Relaxed structures: Cmcm SrSn(010) on R-3 BaSnF6(01-12)

5 cells of SrSn(010) on 3 of BaSnF6(01-12), with [100] along [01-1-1]; the film is strained by −2.4% and −3.8% in the plane and +1.6% along its normal. The learned potential PET-MAD placed the film on the substrate, for up to three pairs of terminations. DFT then relaxed up to 6 Å on each side of the interface, with the rest of the substrate held and the rest of the film rigid, and the same atoms of each slab alone.

The interface (18 Ba, 108 F, 38 Sn and 20 Sr atoms), relaxed in r2SCAN+rVV10:
184
Lattice="4.8797 0 0 0 21.9599 0 0 0 44.8" pbc="T T F"
F 3.314 6.936 7.016
F 3.314 14.256 7.016
F 3.314 21.576 7.016
F 0.232 1.645 8.009
F 0.232 8.965 8.009
F 0.232 16.285 8.009
F 0.679 5.899 8.28
F 0.679 13.219 8.28
F 0.679 20.538 8.28
Sn 4.227 7.311 8.661
Sn 4.227 14.631 8.661
Sn 4.227 21.951 8.661
Ba 1.837 3.636 8.961
Ba 1.837 10.956 8.961
Ba 1.837 18.276 8.961
F 2.714 1.141 9.329
F 2.714 8.46 9.329
F 2.714 15.78 9.329
F 3.203 5.864 9.644
F 3.203 13.184 9.644
F 3.203 20.504 9.644
F 4.195 3.308 10.215
F 4.195 10.628 10.215
F 4.195 17.948 10.215
F 0.084 0.346 10.488
F 0.084 7.666 10.488
F 0.084 14.986 10.488
F 0.944 5.145 11.182
F 0.944 12.465 11.182
F 0.944 19.785 11.182
F 1.539 2.564 11.513
F 1.539 9.884 11.513
F 1.539 17.204 11.513
Ba 2.449 7.314 11.932
Ba 2.449 14.634 11.932
Ba 2.449 21.953 11.932
Sn 4.864 3.664 12.052
Sn 4.864 10.984 12.052
Sn 4.864 18.304 12.052
F 3.284 4.735 12.534
F 3.284 12.055 12.534
F 3.284 19.375 12.534
F 3.926 2.158 12.903
F 3.926 9.478 12.903
F 3.926 16.798 12.903
F 4.809 6.905 13.386
F 4.809 14.225 13.386
F 4.809 21.545 13.386
F 0.676 4.075 13.844
F 0.676 11.395 13.844
F 0.676 18.715 13.844
F 1.56 1.502 14.327
F 1.56 8.822 14.327
F 1.56 16.142 14.327
F 2.182 6.233 14.687
F 2.182 13.553 14.687
F 2.182 20.873 14.687
Sn 0.608 0 15.2
Ba 3.048 3.66 15.2
Sn 0.608 7.32 15.2
Ba 3.048 10.98 15.2
Sn 0.608 14.64 15.2
Ba 3.048 18.3 15.2
F 3.914 1.087 15.713
F 3.914 8.407 15.713
F 3.914 15.727 15.713
F 4.536 5.818 16.072
F 4.536 13.138 16.072
F 4.536 20.458 16.072
F 0.54 3.245 16.555
F 0.54 10.565 16.555
F 0.54 17.885 16.555
F 1.287 0.415 17.013
F 1.287 7.735 17.013
F 1.287 15.055 17.013
F 2.17 5.162 17.496
F 2.17 12.482 17.496
F 2.17 19.802 17.496
F 2.793 2.573 17.856
F 2.793 9.893 17.856
F 2.793 17.213 17.856
Ba 3.659 0 18.369
Sn 1.219 3.66 18.369
Ba 3.659 7.32 18.369
Sn 1.219 10.98 18.369
Ba 3.659 14.64 18.369
Sn 1.219 18.3 18.369
F 4.524 4.747 18.882
F 4.524 12.067 18.882
F 4.524 19.387 18.882
F 0.267 2.158 19.241
F 0.267 9.478 19.241
F 0.267 16.798 19.241
F 1.15 6.905 19.724
F 1.15 14.225 19.724
F 1.15 21.545 19.724
F 1.898 4.075 20.183
F 1.898 11.395 20.183
F 1.898 18.715 20.183
F 2.725 1.504 20.676
F 2.747 8.829 20.687
F 2.759 16.105 20.693
F 3.408 6.242 21.028
F 3.38 13.518 21.073
F 3.368 20.9 21.144
Sn 1.767 0.012 21.544
Ba 4.307 3.628 21.545
Sn 1.824 7.3 21.535
Ba 4.261 10.945 21.538
Sn 1.8 14.613 21.534
Ba 4.267 18.258 21.674
F 0.172 1.085 21.981
F 0.251 8.379 22.048
F 0.196 15.636 22.036
F 0.914 5.798 22.437
F 0.885 13.068 22.379
F 0.859 20.454 22.395
F 1.934 3.24 22.877
F 1.816 17.833 22.98
F 1.678 10.505 23.112
F 2.514 7.722 23.328
F 2.314 0.489 23.395
F 2.407 14.979 23.37
F 3.579 5.071 23.877
F 3.475 12.329 23.856
F 3.605 19.493 23.955
F 4.276 2.54 24.32
F 3.999 9.755 24.351
F 4.2 17.028 24.366
Ba 4.713 14.566 24.617
Ba 4.553 21.798 24.606
Ba 4.818 7.201 24.714
Sn 2.554 3.557 24.775
Sn 2.5 10.92 24.843
Sn 2.397 18.124 24.939
F 1.485 20.151 25.368
F 1.129 12.236 25.462
F 1.435 9.674 25.947
F 2.573 7.104 26.039
F 1.844 15.065 26.11
F 1.246 0.954 26.45
F 3.403 11.443 26.546
F 0.608 5.171 26.556
F 3.925 20.77 26.943
Sr 1.479 20.757 27.665
Sr 1.091 2.932 27.765
Sr 1.2 11.448 27.92
Sr 1.455 6.874 28.07
Sr 1.472 15.99 28.168
Sn 3.865 18.189 29.126
Sn 3.764 9.238 29.172
Sn 3.805 13.767 29.166
Sn 3.734 0.83 29.321
Sn 3.69 4.809 29.407
Sn 3.796 11.514 30.981
Sn 3.784 20.397 30.977
Sn 3.747 7.131 31.115
Sn 3.821 15.974 31.062
Sn 3.725 2.78 31.374
Sr 1.333 9.336 31.713
Sr 1.369 13.733 31.701
Sr 1.372 18.207 31.678
Sr 1.308 0.573 31.77
Sr 1.282 4.954 31.845
Sr 3.776 2.768 34.558
Sr 3.776 7.16 34.558
Sr 3.776 11.552 34.558
Sr 3.776 15.944 34.558
Sr 3.776 20.336 34.558
Sn 1.335 0.572 35.309
Sn 1.335 4.964 35.309
Sn 1.335 9.356 35.309
Sn 1.335 13.748 35.309
Sn 1.335 18.14 35.309
Sn 1.335 2.771 37.26
Sn 1.335 7.163 37.26
Sn 1.335 11.555 37.26
Sn 1.335 15.947 37.26
Sn 1.335 20.338 37.26
Sr 3.779 0.574 37.846
Sr 3.779 4.966 37.846
Sr 3.779 9.358 37.846
Sr 3.779 13.75 37.846
Sr 3.779 18.142 37.846

The strained slab of Cmcm SrSn(010) alone (20 Sn and 20 Sr atoms), relaxed in r2SCAN+rVV10:
40
Lattice="4.8797 0 0 0 21.9599 0 0 0 22.4" pbc="T T F"
Sr 1.303 2.627 6.554
Sr 1.303 7.019 6.554
Sr 1.303 11.411 6.554
Sr 1.303 15.803 6.554
Sr 1.303 20.195 6.554
Sn 3.741 0.432 7.143
Sn 3.741 4.824 7.143
Sn 3.741 9.216 7.143
Sn 3.741 13.608 7.143
Sn 3.741 18 7.143
Sn 3.738 2.628 9.096
Sn 3.738 7.02 9.096
Sn 3.738 11.412 9.096
Sn 3.738 15.804 9.096
Sn 3.738 20.196 9.096
Sr 1.299 0.43 9.846
Sr 1.299 4.822 9.846
Sr 1.299 9.214 9.846
Sr 1.299 13.607 9.846
Sr 1.299 17.998 9.846
Sr 3.739 2.621 12.558
Sr 3.739 7.013 12.558
Sr 3.739 11.405 12.558
Sr 3.739 15.797 12.558
Sr 3.739 20.189 12.558
Sn 1.298 0.425 13.308
Sn 1.298 4.817 13.308
Sn 1.298 9.209 13.308
Sn 1.298 13.601 13.308
Sn 1.298 17.993 13.308
Sn 1.298 2.624 15.26
Sn 1.298 7.016 15.26
Sn 1.298 11.408 15.26
Sn 1.298 15.8 15.26
Sn 1.298 20.192 15.26
Sr 3.742 0.427 15.846
Sr 3.742 4.819 15.846
Sr 3.742 9.211 15.846
Sr 3.742 13.603 15.846
Sr 3.742 17.995 15.846
